Relaxed structures from a DFT study of Mo(C6H6)(CO) adsorbed on Mo(110)

They can include metastable forms and reference structures, such as a clean host or a free molecule. Learned potentials proposed many of the starting structures, and made any amorphous part.

A slab (C7H6Mo65O), relaxed in rev-vdW-DF2 with the first 32 atoms held:
79
Lattice="10.9074 0 0 -3.6358 10.2836 0 0 0 25" pbc="T T F"
Mo 0 0 6
Mo 2.727 0 6
Mo 5.454 0 6
Mo 8.181 0 6
Mo -0.909 2.571 6
Mo 1.818 2.571 6
Mo 4.545 2.571 6
Mo 7.272 2.571 6
Mo -1.818 5.142 6
Mo 0.909 5.142 6
Mo 3.636 5.142 6
Mo 6.363 5.142 6
Mo -2.727 7.713 6
Mo 0 7.713 6
Mo 2.727 7.713 6
Mo 5.454 7.713 6
Mo 0.909 1.285 8.226
Mo 3.636 1.285 8.226
Mo 6.363 1.285 8.226
Mo 9.089 1.285 8.226
Mo 0 3.856 8.226
Mo 2.727 3.856 8.226
Mo 5.454 3.856 8.226
Mo 8.181 3.856 8.226
Mo -0.909 6.427 8.226
Mo 1.818 6.427 8.226
Mo 4.545 6.427 8.226
Mo 7.272 6.427 8.226
Mo -1.818 8.998 8.226
Mo 0.909 8.998 8.226
Mo 3.636 8.998 8.226
Mo 6.363 8.998 8.226
Mo 5.458 0.045 10.446
Mo 4.551 2.6 10.439
Mo 9.079 5.118 10.427
Mo 3.629 5.166 10.447
Mo 8.167 7.672 10.437
Mo 2.73 0.019 10.503
Mo -0.878 2.549 10.482
Mo 1.831 2.539 10.469
Mo 7.286 2.577 10.467
Mo 0.898 5.147 10.486
Mo 6.358 5.14 10.468
Mo -0.013 7.699 10.454
Mo 2.721 7.715 10.454
Mo 5.445 7.712 10.464
Mo 4.559 10.282 10.46
Mo 7.28 10.257 10.466
Mo 6.413 1.288 12.586
Mo 9.118 1.257 12.608
Mo -0.066 3.804 12.602
Mo 8.19 3.845 12.604
Mo 2.734 3.895 12.58
Mo 5.457 3.853 12.619
Mo 7.291 6.406 12.576
Mo 4.496 6.474 12.578
Mo -1.913 8.926 12.63
Mo 1.003 9.035 12.56
Mo 3.662 9.004 12.619
Mo 6.352 9.005 12.625
Mo -0.935 6.426 12.657
Mo 1.81 6.413 12.712
Mo 0.959 1.264 12.824
Mo 3.746 1.349 12.824
C -0.232 8.134 14.068
O 0.211 6.886 14.388
C 1.138 3.024 14.539
C 3.624 3.171 14.606
Mo -0.799 10.037 14.569
C 2.334 3.905 14.676
H 0.179 3.561 14.782
H 4.525 3.781 14.853
C 1.193 1.704 15.213
C 3.657 1.861 15.313
H 2.257 4.787 15.323
H 0.26 1.338 15.65
H 4.591 1.653 15.841
C 2.428 1.369 15.893
H 2.426 0.894 16.884

A slab (C7H6Mo65O), relaxed in rev-vdW-DF2 with the first 32 atoms held:
79
Lattice="10.9074 0 0 -3.6358 10.2836 0 0 0 25" pbc="T T F"
Mo 0 0 6
Mo 2.727 0 6
Mo 5.454 0 6
Mo 8.181 0 6
Mo -0.909 2.571 6
Mo 1.818 2.571 6
Mo 4.545 2.571 6
Mo 7.272 2.571 6
Mo -1.818 5.142 6
Mo 0.909 5.142 6
Mo 3.636 5.142 6
Mo 6.363 5.142 6
Mo -2.727 7.713 6
Mo 0 7.713 6
Mo 2.727 7.713 6
Mo 5.454 7.713 6
Mo 0.909 1.285 8.226
Mo 3.636 1.285 8.226
Mo 6.363 1.285 8.226
Mo 9.089 1.285 8.226
Mo 0 3.856 8.226
Mo 2.727 3.856 8.226
Mo 5.454 3.856 8.226
Mo 8.181 3.856 8.226
Mo -0.909 6.427 8.226
Mo 1.818 6.427 8.226
Mo 4.545 6.427 8.226
Mo 7.272 6.427 8.226
Mo -1.818 8.998 8.226
Mo 0.909 8.998 8.226
Mo 3.636 8.998 8.226
Mo 6.363 8.998 8.226
Mo 8.174 0.024 10.447
Mo 1.805 2.531 10.437
Mo 6.367 5.186 10.446
Mo 5.46 7.742 10.439
Mo -0.919 10.26 10.427
Mo 5.443 0.005 10.486
Mo 4.532 2.557 10.454
Mo 7.266 2.573 10.454
Mo 9.99 2.571 10.465
Mo -1.803 5.14 10.46
Mo 0.917 5.115 10.466
Mo 3.64 5.161 10.503
Mo -2.712 7.719 10.467
Mo 0.031 7.69 10.482
Mo 2.74 7.681 10.469
Mo 7.267 10.282 10.468
Mo 0.929 1.264 12.576
Mo 9.042 1.333 12.578
Mo 2.633 3.785 12.631
Mo -0.011 3.864 12.625
Mo 5.548 3.893 12.56
Mo 8.207 3.862 12.619
Mo -0.88 6.399 12.608
Mo 7.323 6.431 12.585
Mo 0.843 8.946 12.603
Mo -1.807 8.988 12.604
Mo 3.644 9.037 12.579
Mo 6.366 8.995 12.619
Mo 3.61 1.285 12.657
Mo 6.354 1.272 12.713
Mo 1.87 6.407 12.824
Mo 4.656 6.491 12.824
C 4.314 2.993 14.069
O 4.757 1.745 14.388
C 2.053 8.167 14.536
Mo 3.746 4.897 14.569
C 4.538 8.315 14.602
C 3.249 9.049 14.675
H 1.092 8.703 14.776
H 5.44 8.925 14.851
C 2.107 6.848 15.213
C 4.571 7.005 15.309
H 3.17 9.929 15.325
H 1.174 6.481 15.649
H 5.506 6.795 15.837
C 3.343 6.514 15.893
H 3.344 6.043 16.886

A slab (C7H6Mo65O), relaxed in rev-vdW-DF2 with the first 32 atoms held:
79
Lattice="10.9074 0 0 -3.6358 10.2836 0 0 0 25" pbc="T T F"
Mo 0 0 6
Mo 2.727 0 6
Mo 5.454 0 6
Mo 8.181 0 6
Mo -0.909 2.571 6
Mo 1.818 2.571 6
Mo 4.545 2.571 6
Mo 7.272 2.571 6
Mo -1.818 5.142 6
Mo 0.909 5.142 6
Mo 3.636 5.142 6
Mo 6.363 5.142 6
Mo -2.727 7.713 6
Mo 0 7.713 6
Mo 2.727 7.713 6
Mo 5.454 7.713 6
Mo 0.909 1.285 8.226
Mo 3.636 1.285 8.226
Mo 6.363 1.285 8.226
Mo 9.089 1.285 8.226
Mo 0 3.856 8.226
Mo 2.727 3.856 8.226
Mo 5.454 3.856 8.226
Mo 8.181 3.856 8.226
Mo -0.909 6.427 8.226
Mo 1.818 6.427 8.226
Mo 4.545 6.427 8.226
Mo 7.272 6.427 8.226
Mo -1.818 8.998 8.226
Mo 0.909 8.998 8.226
Mo 3.636 8.998 8.226
Mo 6.363 8.998 8.226
Mo 2.746 0.013 10.445
Mo 5.472 0.023 10.439
Mo 6.342 5.128 10.445
Mo 9.065 5.108 10.433
Mo -0.903 2.56 10.455
Mo 1.818 2.578 10.463
Mo 4.538 2.58 10.468
Mo 7.272 2.559 10.468
Mo 0.911 5.144 10.461
Mo 3.613 5.157 10.473
Mo 0.009 7.728 10.453
Mo 2.714 7.722 10.489
Mo 5.46 7.708 10.462
Mo 8.177 7.697 10.468
Mo -3.625 10.279 10.471
Mo 4.558 10.275 10.466
Mo -0.933 6.317 12.55
Mo 0.9 1.313 12.615
Mo 3.652 1.276 12.588
Mo 6.358 1.272 12.596
Mo 9.105 1.271 12.607
Mo 0.011 3.843 12.611
Mo 8.17 3.835 12.577
Mo 2.695 3.907 12.612
Mo 5.454 3.867 12.584
Mo 4.511 6.452 12.613
Mo 3.709 9.005 12.591
Mo 1.853 6.448 12.732
Mo 7.249 6.416 12.663
Mo 0.871 9.031 12.655
Mo 6.4 8.993 12.677
Mo -1.799 9.078 12.665
C -0.48 7.803 14.029
O 0.831 7.765 14.381
Mo -2.457 7.671 14.671
H 7.024 5.05 15.75
H 5.523 7.053 15.727
C 7.412 6.025 16.042
C 6.56 7.155 16.049
H 6.413 9.309 16.35
H -1.465 5.306 16.409
C -2.133 6.167 16.436
C 7.063 8.436 16.399
C -2.491 8.572 16.817
C -1.646 7.433 16.852
H -0.597 7.545 17.123
H -2.096 9.554 17.075

A slab (C7H6Mo65O), relaxed in rev-vdW-DF2 with the first 32 atoms held:
79
Lattice="10.9074 0 0 -3.6358 10.2836 0 0 0 25" pbc="T T F"
Mo 0 0 6
Mo 2.727 0 6
Mo 5.454 0 6
Mo 8.181 0 6
Mo -0.909 2.571 6
Mo 1.818 2.571 6
Mo 4.545 2.571 6
Mo 7.272 2.571 6
Mo -1.818 5.142 6
Mo 0.909 5.142 6
Mo 3.636 5.142 6
Mo 6.363 5.142 6
Mo -2.727 7.713 6
Mo 0 7.713 6
Mo 2.727 7.713 6
Mo 5.454 7.713 6
Mo 0.909 1.285 8.226
Mo 3.636 1.285 8.226
Mo 6.363 1.285 8.226
Mo 9.089 1.285 8.226
Mo 0 3.856 8.226
Mo 2.727 3.856 8.226
Mo 5.454 3.856 8.226
Mo 8.181 3.856 8.226
Mo -0.909 6.427 8.226
Mo 1.818 6.427 8.226
Mo 4.545 6.427 8.226
Mo 7.272 6.427 8.226
Mo -1.818 8.998 8.226
Mo 0.909 8.998 8.226
Mo 3.636 8.998 8.226
Mo 6.363 8.998 8.226
Mo 1.812 2.555 10.445
Mo 3.687 5.169 10.434
Mo 6.406 5.15 10.447
Mo -0.949 10.252 10.425
Mo 7.235 10.275 10.443
Mo 8.147 0.009 10.464
Mo -0.901 2.567 10.496
Mo 4.565 2.588 10.479
Mo 7.243 2.567 10.479
Mo -1.788 5.132 10.463
Mo 0.92 5.137 10.453
Mo 0.001 7.701 10.466
Mo 2.721 7.721 10.461
Mo 5.456 7.729 10.455
Mo 8.18 7.709 10.466
Mo 1.786 10.283 10.467
Mo 2.763 3.942 12.544
Mo 3.556 1.177 12.621
Mo -0.851 6.407 12.576
Mo 1.814 6.451 12.615
Mo 4.537 6.47 12.59
Mo 7.269 6.473 12.594
Mo -1.836 9.003 12.583
Mo 0.903 8.975 12.618
Mo 3.616 8.992 12.591
Mo 6.335 9.006 12.599
Mo 0.916 1.248 12.65
Mo 8.989 1.226 12.669
Mo 0.039 3.858 12.715
Mo 8.273 3.879 12.659
Mo 6.291 1.316 12.784
Mo 5.506 3.99 12.756
C 2.231 2.504 14.055
O 0.907 2.513 14.375
Mo 4.276 2.623 14.463
C 7.724 1.528 14.745
C 8.832 2.482 14.744
C 7.258 4.406 14.704
C 8.613 3.894 14.861
H 7.132 5.462 15.002
C 6.388 2.058 15.127
H 9.816 2.119 15.061
H 7.953 0.552 15.185
C 6.166 3.514 15.197
H -1.51 4.529 15.279
H 5.929 1.447 15.927
H 5.692 3.91 16.117

A slab (C7H6Mo65O), relaxed in rev-vdW-DF2 with the first 32 atoms held:
79
Lattice="10.9074 0 0 -3.6358 10.2836 0 0 0 25" pbc="T T F"
Mo 0 0 6
Mo 2.727 0 6
Mo 5.454 0 6
Mo 8.181 0 6
Mo -0.909 2.571 6
Mo 1.818 2.571 6
Mo 4.545 2.571 6
Mo 7.272 2.571 6
Mo -1.818 5.142 6
Mo 0.909 5.142 6
Mo 3.636 5.142 6
Mo 6.363 5.142 6
Mo -2.727 7.713 6
Mo 0 7.713 6
Mo 2.727 7.713 6
Mo 5.454 7.713 6
Mo 0.909 1.285 8.226
Mo 3.636 1.285 8.226
Mo 6.363 1.285 8.226
Mo 9.089 1.285 8.226
Mo 0 3.856 8.226
Mo 2.727 3.856 8.226
Mo 5.454 3.856 8.226
Mo 8.181 3.856 8.226
Mo -0.909 6.427 8.226
Mo 1.818 6.427 8.226
Mo 4.545 6.427 8.226
Mo 7.272 6.427 8.226
Mo -1.818 8.998 8.226
Mo 0.909 8.998 8.226
Mo 3.636 8.998 8.226
Mo 6.363 8.998 8.226
Mo -1.805 5.165 10.435
Mo 5.445 7.711 10.448
Mo 1.776 10.271 10.43
Mo 7.267 10.279 10.444
Mo 2.704 0.004 10.459
Mo -0.895 2.575 10.471
Mo 1.841 2.564 10.48
Mo 4.552 2.561 10.474
Mo 7.285 2.571 10.455
Mo 0.906 5.143 10.465
Mo 3.636 5.144 10.477
Mo 6.373 5.162 10.459
Mo -0.005 7.713 10.463
Mo 2.725 7.714 10.467
Mo 8.169 7.722 10.485
Mo 4.547 10.269 10.454
Mo 6.413 1.226 12.604
Mo -0.034 3.862 12.616
Mo 2.67 3.922 12.6
Mo -0.928 6.412 12.598
Mo 1.799 6.426 12.611
Mo 4.537 6.42 12.613
Mo 7.253 6.417 12.601
Mo -1.764 8.993 12.619
Mo 0.894 9.024 12.572
Mo 3.626 8.972 12.601
Mo 0.913 1.279 12.699
Mo 5.387 3.894 12.675
Mo 8.127 3.86 12.661
Mo 6.341 9.032 12.691
Mo 3.704 1.332 12.754
Mo 9.122 1.267 12.762
C 5.151 2.399 14.182
Mo 7.219 2.477 14.524
C -2.844 9.91 14.669
C -0.298 1.846 14.786
O 4.112 1.825 14.753
C 5.588 10.034 14.839
C 0.905 1.057 14.889
C 9.268 1.228 14.928
C 6.786 9.237 14.875
H -1.939 9.315 14.929
H -0.23 2.895 15.11
H 4.665 9.568 15.201
H 1.808 1.483 15.329
H 6.766 8.259 15.36
H 8.664 1.668 15.794
